Relaxed structures: P63/mmc Hf(0001) on I-42m Cu2CdGeSe4(001)

15 cells of Hf(0001) on 4 of Cu2CdGeSe4(001), with [25-70] along [100]; the film is strained by +2.3% and −1.6% in the plane and −0.2% along its normal. The learned potential PET-MAD placed the film on the substrate, for up to three pairs of terminations. DFT then relaxed up to 6 Å on each side of the interface, with the rest of the substrate held and the rest of the film rigid, and the same atoms of each slab alone.

The interface (Cd16Cu32Ge16Hf75Se64), relaxed in r2SCAN+rVV10:
203
Lattice="11.5081 0 0 0 11.5081 0 0 0 44.8" pbc="T T F"
Cu 2.879 0.012 6.586
Cu 8.633 0.012 6.586
Se 4.601 1.435 6.641
Se 10.355 1.435 6.641
Se 1.166 4.33 6.639
Se 6.92 4.33 6.639
Cu 2.879 5.766 6.586
Cu 8.633 5.766 6.586
Se 4.601 7.189 6.641
Se 10.355 7.189 6.641
Se 1.166 10.084 6.639
Se 6.92 10.084 6.639
Cd 2.874 2.876 8.094
Cd 8.628 2.876 8.094
Cd 2.874 8.63 8.094
Cd 8.628 8.63 8.094
Ge 5.753 5.752 8.167
Ge 11.507 5.752 8.167
Ge 5.753 11.506 8.167
Ge 11.507 11.506 8.167
Se 1.338 1.329 9.655
Se 7.092 1.329 9.655
Se 4.413 4.424 9.655
Se 10.167 4.424 9.655
Se 1.338 7.083 9.655
Se 7.092 7.083 9.655
Se 4.413 10.178 9.655
Se 10.167 10.178 9.655
Cu 2.877 0 10.905
Cu 8.631 0 10.905
Cu 0 2.877 10.905
Cu 5.754 2.877 10.905
Cu 2.877 5.754 10.905
Cu 8.631 5.754 10.905
Cu 0 8.631 10.905
Cu 5.754 8.631 10.905
Se 4.204 1.55 12.168
Se 9.958 1.55 12.168
Se 1.55 4.204 12.168
Se 7.304 4.204 12.168
Se 4.204 7.304 12.168
Se 9.958 7.304 12.168
Se 1.55 9.958 12.168
Se 7.304 9.958 12.168
Cd 0 0 13.664
Cd 5.754 0 13.664
Ge 2.877 2.877 13.664
Ge 8.631 2.877 13.664
Cd 0 5.754 13.664
Cd 5.754 5.754 13.664
Ge 2.877 8.631 13.664
Ge 8.631 8.631 13.664
Se 1.55 1.55 15.16
Se 7.304 1.55 15.16
Se 4.204 4.204 15.16
Se 9.958 4.204 15.16
Se 1.55 7.304 15.16
Se 7.304 7.304 15.16
Se 4.204 9.958 15.16
Se 9.958 9.958 15.16
Cu 2.877 0 16.423
Cu 8.631 0 16.423
Cu 0 2.877 16.423
Cu 5.754 2.877 16.423
Cu 2.877 5.754 16.423
Cu 8.631 5.754 16.423
Cu 0 8.631 16.423
Cu 5.754 8.631 16.423
Se 4.427 1.327 17.687
Se 10.181 1.327 17.687
Se 1.327 4.427 17.687
Se 7.081 4.427 17.687
Se 4.427 7.081 17.687
Se 10.181 7.081 17.687
Se 1.327 10.181 17.687
Se 7.081 10.181 17.687
Ge 0 0 19.183
Ge 5.754 0 19.183
Cd 2.877 2.877 19.183
Cd 8.631 2.877 19.183
Ge 0 5.754 19.183
Ge 5.754 5.754 19.183
Cd 2.877 8.631 19.183
Cd 8.631 8.631 19.183
Se 1.327 1.327 20.679
Se 7.081 1.327 20.679
Se 4.427 4.427 20.679
Se 10.181 4.427 20.679
Se 1.327 7.081 20.679
Se 7.081 7.081 20.679
Se 4.427 10.181 20.679
Se 10.181 10.181 20.679
Cu 2.797 5.685 21.847
Cu 2.975 0.121 21.909
Cu 8.656 0.035 21.978
Cu 5.947 3.078 21.959
Cu 5.741 8.624 21.961
Cu 0.005 8.659 21.969
Cu 11.441 2.761 22.063
Cu 8.652 5.786 22.134
Se 4.204 1.79 23.057
Se 4.225 7.13 23.068
Se 7.432 9.844 23.135
Se 1.815 9.895 23.053
Se 1.381 4.333 23.165
Se 7.574 3.974 23.424
Se 10.369 7.179 23.421
Se 10 1.39 23.555
Ge 7.973 7.511 23.974
Cd 10.875 10.458 24.019
Cd 5.409 11.243 24.2
Cd 5.493 5.162 24.311
Ge 2.276 2.505 24.437
Ge 3.516 8.938 24.475
Cd 0.413 4.865 25.615
Cu 7.63 3.56 25.918
Cu 11.063 7.367 25.89
Ge 9.54 1.963 26.012
Cu 0.494 2.176 26.061
Se 3.52 4.319 26.216
Se 9.608 9.259 26.207
Se 7.312 0.176 26.278
Se 8.92 5.714 26.285
Se 2.021 7.866 26.338
Cu 5.038 9.506 26.29
Se 5.739 6.934 26.441
Se 0.946 11.308 26.355
Se 4.103 1.083 26.492
Hf 10.223 4.25 28.102
Hf 7.837 2.121 28.202
Hf 4.879 2.966 28.183
Hf 1.732 3.624 28.185
Hf 7.087 5.192 28.223
Hf 3.965 6.041 28.248
Hf 0.11 9.623 28.216
Hf 10.948 1.197 28.308
Hf 0.844 6.557 28.349
Hf 9.391 7.434 28.279
Hf 8.646 10.537 28.274
Hf 5.555 11.324 28.323
Hf 2.446 0.537 28.394
Hf 3.252 9.096 28.377
Hf 6.293 8.4 28.468
Hf 8.449 3.843 30.644
Hf 6.104 1.613 30.697
Hf 3.087 2.346 30.689
Hf 0.011 3.07 30.656
Hf 5.342 4.646 30.676
Hf 2.284 5.341 30.71
Hf 10.652 6.057 30.709
Hf 7.637 6.913 30.734
Hf 1.464 8.402 30.704
Hf 9.932 9.178 30.717
Hf 9.146 0.798 30.753
Hf 4.52 7.648 30.768
Hf 6.897 10.07 30.793
Hf 3.849 10.755 30.785
Hf 0.718 11.429 30.759
Hf 2.482 0.559 33.242
Hf 10.922 1.326 33.242
Hf 7.853 2.093 33.242
Hf 4.784 2.86 33.242
Hf 1.715 3.627 33.242
Hf 10.155 4.395 33.242
Hf 7.086 5.162 33.242
Hf 4.017 5.929 33.242
Hf 0.948 6.696 33.242
Hf 9.387 7.463 33.242
Hf 6.319 8.231 33.242
Hf 3.25 8.998 33.242
Hf 0.181 9.765 33.242
Hf 8.62 10.532 33.242
Hf 5.551 11.3 33.242
Hf 0.729 0.009 35.798
Hf 9.168 0.776 35.798
Hf 6.099 1.544 35.798
Hf 3.031 2.311 35.798
Hf 11.47 3.078 35.798
Hf 8.401 3.845 35.798
Hf 5.332 4.612 35.798
Hf 2.263 5.38 35.798
Hf 10.703 6.147 35.798
Hf 7.634 6.914 35.798
Hf 4.565 7.681 35.798
Hf 1.496 8.448 35.798
Hf 9.935 9.216 35.798
Hf 6.867 9.983 35.798
Hf 3.798 10.75 35.798
Hf 2.479 0.553 38.211
Hf 10.918 1.32 38.211
Hf 7.849 2.087 38.211
Hf 4.781 2.854 38.211
Hf 1.712 3.622 38.211
Hf 10.151 4.389 38.211
Hf 7.082 5.156 38.211
Hf 4.013 5.923 38.211
Hf 0.945 6.69 38.211
Hf 9.384 7.458 38.211
Hf 6.315 8.225 38.211
Hf 3.246 8.992 38.211
Hf 0.177 9.759 38.211
Hf 8.617 10.526 38.211
Hf 5.548 11.294 38.211

The strained slab of P63/mmc Hf(0001) alone (Hf75), relaxed in r2SCAN+rVV10:
75
Lattice="11.5081 0 0 0 11.5081 0 0 0 23.04" pbc="T T F"
Hf 2.482 0.562 6.611
Hf 10.922 1.33 6.611
Hf 7.853 2.097 6.611
Hf 4.785 2.865 6.611
Hf 1.715 3.632 6.611
Hf 10.155 4.399 6.611
Hf 7.085 5.166 6.611
Hf 4.017 5.933 6.611
Hf 0.948 6.7 6.611
Hf 9.387 7.467 6.611
Hf 6.32 8.235 6.611
Hf 3.25 9.003 6.61
Hf 0.182 9.77 6.611
Hf 8.62 10.537 6.611
Hf 5.551 11.304 6.612
Hf 0.731 0.014 8.965
Hf 9.17 0.78 8.964
Hf 6.102 1.548 8.965
Hf 3.033 2.315 8.964
Hf 11.471 3.082 8.964
Hf 8.403 3.85 8.964
Hf 5.334 4.617 8.965
Hf 2.265 5.384 8.965
Hf 10.705 6.151 8.965
Hf 7.636 6.918 8.964
Hf 4.567 7.686 8.964
Hf 1.499 8.453 8.964
Hf 9.938 9.22 8.964
Hf 6.869 9.987 8.964
Hf 3.799 10.754 8.965
Hf 2.478 0.569 11.52
Hf 10.917 1.336 11.52
Hf 7.848 2.103 11.52
Hf 4.779 2.87 11.52
Hf 1.711 3.637 11.52
Hf 10.15 4.405 11.52
Hf 7.081 5.172 11.52
Hf 4.012 5.939 11.52
Hf 0.943 6.706 11.52
Hf 9.383 7.474 11.52
Hf 6.314 8.241 11.52
Hf 3.245 9.008 11.52
Hf 0.176 9.775 11.52
Hf 8.615 10.542 11.52
Hf 5.546 11.31 11.52
Hf 0.724 0.019 14.076
Hf 9.163 0.786 14.076
Hf 6.095 1.554 14.076
Hf 3.026 2.321 14.076
Hf 11.465 3.088 14.076
Hf 8.396 3.855 14.076
Hf 5.327 4.622 14.076
Hf 2.259 5.39 14.076
Hf 10.698 6.157 14.076
Hf 7.629 6.924 14.076
Hf 4.56 7.691 14.076
Hf 1.491 8.458 14.076
Hf 9.931 9.226 14.076
Hf 6.862 9.993 14.076
Hf 3.793 10.76 14.076
Hf 2.474 0.563 16.489
Hf 10.913 1.33 16.489
Hf 7.845 2.097 16.489
Hf 4.776 2.864 16.489
Hf 1.707 3.632 16.489
Hf 10.146 4.399 16.489
Hf 7.077 5.166 16.489
Hf 4.009 5.933 16.489
Hf 0.94 6.7 16.489
Hf 9.379 7.468 16.489
Hf 6.31 8.235 16.489
Hf 3.241 9.002 16.489
Hf 0.172 9.769 16.489
Hf 8.612 10.536 16.489
Hf 5.543 11.304 16.489
